Relaxed surfaces of AgIr3O8 (Immm)

Miller indices refer to the conventional cell with roughly a = 6.5 Å, b = 6.4 Å, c = 6.4 Å. A slab's termination, or an adsorbate's site, needn't be the most stable one. Unless it was free, the lattice is the bulk crystal's, which may come from another functional.

A (100) slab (4 Ag, 12 Ir and 32 O atoms), relaxed in r2SCAN:
48
Lattice="6.3838 0 0 0 6.4269 0 0 0 26.5709" pbc="T T F"
O 3.192 0 7.228
O 3.192 3.213 7.171
Ag 0 0 8.202
Ir 3.192 1.631 8.357
O 1.284 1.735 8.385
O 5.1 1.735 8.385
O 1.284 4.692 8.385
O 5.1 4.692 8.385
Ir 3.192 4.796 8.357
Ir 0 3.213 8.584
O 3.192 3.213 9.512
O 3.192 0 9.635
O 0 0 10.536
O 0 3.213 10.503
Ir 3.192 0 11.642
Ag 3.192 3.213 11.565
Ir 0 1.538 11.717
O 1.89 1.453 11.682
O 4.493 1.453 11.682
Ir 0 4.889 11.717
O 1.89 4.974 11.682
O 4.493 4.974 11.682
O 0 0 12.918
O 0 3.213 12.924
O 3.192 0 13.647
O 3.192 3.213 13.653
Ir 3.192 1.675 14.854
O 1.301 1.761 14.889
O 5.082 1.761 14.889
Ir 0 3.213 14.929
O 1.301 4.666 14.889
O 5.082 4.666 14.889
Ir 3.192 4.751 14.854
Ag 0 0 15.006
O 3.192 3.213 16.035
O 3.192 0 16.068
O 0 3.213 16.936
O 0 0 17.059
Ir 3.192 0 17.987
O 1.908 1.479 18.186
O 4.476 1.479 18.186
Ir 0 1.582 18.214
Ir 0 4.845 18.214
O 1.908 4.948 18.186
O 4.476 4.948 18.186
Ag 3.192 3.213 18.369
O 0 3.213 19.343
O 0 0 19.4

A (101) slab (6 Ag, 18 Ir and 48 O atoms), relaxed in r2SCAN:
72
Lattice="5.5678 0 0 -1.7515 10.4613 0 0 0 28.0859" pbc="T T F"
Ag 0.099 0.019 7.057
O 4.386 3.069 8.217
O 0.636 8.307 8.174
O 3.761 0.358 8.346
O 3.465 8.646 8.32
O 1.654 3.478 8.422
O 0.144 5.599 8.418
Ir 2.833 2.036 8.534
Ir -0.878 7.161 8.498
O 1.214 0.907 8.668
O 3.101 6.044 8.675
Ir 0.055 3.943 9.417
Ir 1.879 9.14 9.381
O 2.583 1.747 10.399
O -1.187 7.125 10.368
O 1.826 7.516 10.507
O 0.36 9.648 10.52
Ir 0.952 0.682 10.602
O -0.004 2.323 10.553
O 4.093 4.471 10.565
Ir 2.863 5.923 10.587
O 3.114 9.989 10.839
O 1.243 4.753 10.866
Ag 3.785 2.672 11.785
Ag 0.113 7.874 11.781
O 0.716 0.512 12.631
O 2.621 5.757 12.643
Ir 0.985 4.587 12.927
Ir 2.881 9.813 12.907
O 3.475 0.847 12.98
O 2.011 2.996 13.011
O -0.188 6.072 12.979
O 3.909 8.221 12.999
O 4.984 3.452 13.241
O 1.313 8.68 13.224
Ir 1.912 1.338 14.043
Ir 3.82 6.569 14.043
O 2.657 9.686 14.845
O 0.76 4.457 14.862
O 0.349 1.829 15.106
O 3.732 4.916 15.086
O 2.26 7.066 15.107
O 0.062 10.141 15.074
Ir 4.76 3.324 15.179
Ir 1.088 8.55 15.159
O -0.548 7.38 15.443
O 3.108 2.163 15.455
Ag 0.039 0.004 16.301
Ag 1.96 5.263 16.305
O 4.527 3.148 17.247
O 0.83 8.384 17.219
O 3.828 0.352 17.532
Ir 2.872 1.993 17.484
Ir -0.79 7.214 17.499
O 3.548 8.667 17.521
O 1.713 3.49 17.566
O 0.247 5.621 17.579
O 1.242 0.929 17.686
O 3.26 6.012 17.717
Ir 0.193 3.997 18.705
Ir 2.018 9.194 18.669
O 2.61 1.769 19.418
O -1.028 7.093 19.411
Ir 0.991 0.64 19.552
Ir 2.951 5.976 19.588
O 0.063 2.318 19.739
O 1.929 7.539 19.668
O 0.419 9.659 19.664
O 4.176 4.492 19.766
O 1.436 4.83 19.912
O 3.254 10.068 19.869
Ag 3.725 2.657 21.029

A (301) slab (6 Ag, 18 Ir and 48 O atoms), relaxed in r2SCAN with the first 27 atoms held:
72
Lattice="6.3838 0 0 -3.1919 10.1697 0 0 0 26.8685" pbc="T T F"
O 3.192 1.359 11.293
Ag 3.192 8.107 11.388
O 0 4.686 11.483
Ir 0 9.668 11.912
O -1.891 9.771 11.947
O 1.891 9.771 11.947
O 3.192 4.421 12.27
Ir 0 0.984 12.411
O 0 7.716 12.552
O 1.301 2.366 12.875
O 5.083 2.366 12.875
Ir 3.192 2.469 12.91
O 3.192 7.452 13.339
Ag 0 4.03 13.434
O 3.192 0.608 13.529
Ir 3.192 5.591 13.958
O -1.301 5.694 13.993
O 1.301 5.694 13.993
O 0 0.344 14.317
Ir 0 7.076 14.457
O 3.192 3.639 14.598
O -1.301 8.458 14.922
O 1.301 8.458 14.922
Ir 3.192 8.562 14.956
O 0 3.374 15.386
Ag 0 10.122 15.481
O 3.192 6.701 15.575
Ag 0 5.945 7.136
O 3.192 9.574 7.192
O -1.285 7.788 7.769
O 1.285 7.788 7.769
Ir 3.192 7.737 7.922
O 0 2.423 8.24
Ir 0 9.095 8.424
O 3.192 5.905 8.509
O 1.905 0.42 8.739
O 4.479 0.42 8.739
Ir 0 0.529 8.797
Ag 3.192 2.106 9.113
O 0 5.392 9.228
O 3.192 8.865 9.451
O 1.904 3.678 9.828
O 4.479 3.678 9.828
Ir 0 3.537 9.867
O 0 8.488 10.245
Ir 3.192 5.102 10.303
O 0 1.641 10.522
O -1.889 6.445 10.832
O 1.889 6.445 10.832
Ir 0 6.504 10.856
Ir 0 1.569 16.031
O 1.891 1.629 15.994
O 4.493 1.629 15.994
O 0 6.409 16.345
Ir 3.192 2.967 16.548
O 3.192 9.758 16.621
O 1.908 4.39 17.026
O 4.476 4.39 17.026
Ir 0 4.492 17.023
O 0 9.365 17.386
O 0 2.638 17.645
Ag 3.192 5.963 17.782
Ir 0 7.524 18.057
O -1.908 7.669 18.127
O 1.908 7.669 18.127
O 3.192 2.161 18.302
Ir 3.192 9.164 18.452
O 0 5.643 18.624
Ir 3.192 0.334 18.897
O 1.319 0.255 19.006
O 5.065 0.255 19.006
O 0 8.664 19.652

A (310) slab (6 Ag, 18 Ir and 48 O atoms), relaxed in r2SCAN:
72
Lattice="6.4269 0 0 3.2134 10.1085 0 0 0 26.6705" pbc="T T F"
O 5.998 1.844 6.574
O 4.404 8.729 7.164
Ir 4.871 0.979 7.473
O 8.222 9.246 7.51
Ag 6.376 7.999 7.861
O 3.253 4.732 8.103
O 6.426 4.737 8.153
Ir 3.227 8.101 8.343
O 3.482 1.328 8.533
O 8.198 6.904 8.691
O 4.753 6.889 8.825
Ir 1.642 5.077 9.221
Ir 4.817 5.074 9.256
O 1.733 3.275 9.835
Ag 6.436 1.929 9.884
O 4.728 3.306 9.907
O 3.195 8.763 10.169
O 6.44 8.855 10.157
Ir 3.232 2.097 10.336
O 3.21 5.402 10.348
O 6.441 5.45 10.439
O 1.721 0.861 10.691
O 4.729 0.902 10.818
Ir 4.886 9.173 11.303
Ir 7.97 9.186 11.316
O 4.988 7.373 11.886
O 7.873 7.378 11.893
O 3.203 2.747 12.189
O 6.432 2.752 12.201
Ag 3.215 6.127 12.259
Ir 6.43 6.136 12.315
O 6.418 9.556 12.441
O 3.223 9.527 12.471
O 4.977 4.911 12.75
O 7.879 4.912 12.76
Ir 1.526 3.112 13.336
Ir 4.901 3.113 13.334
O 1.45 1.314 13.921
O 4.975 1.313 13.911
O 3.222 6.777 14.23
O 6.418 6.805 14.199
Ag 3.212 0.097 14.411
Ir 6.424 0.088 14.356
O 3.224 3.478 14.481
O 6.422 3.472 14.47
O 4.652 8.96 14.785
O 8.195 8.955 14.777
Ir 8.097 7.147 15.354
Ir 4.754 7.16 15.367
O 1.698 5.323 15.852
O 4.706 5.363 15.98
O 6.412 0.774 16.232
O 3.217 0.822 16.322
Ir 3.195 4.128 16.334
O 3.2 7.478 16.513
O 6.445 7.57 16.502
O 1.699 2.918 16.763
O 4.694 2.95 16.836
Ag 6.418 4.295 16.787
Ir 4.785 1.148 17.449
Ir 1.61 1.151 17.414
O 4.888 9.444 17.846
O 7.869 9.429 17.98
O 2.945 4.896 18.137
Ir 6.413 8.232 18.327
O 6.428 1.488 18.517
O 3.174 1.493 18.567
Ag 3.265 8.334 18.81
Ir 7.983 5.245 19.197
O 7.846 7.087 19.161
O 5.236 7.604 19.507
O 6.856 4.38 20.097
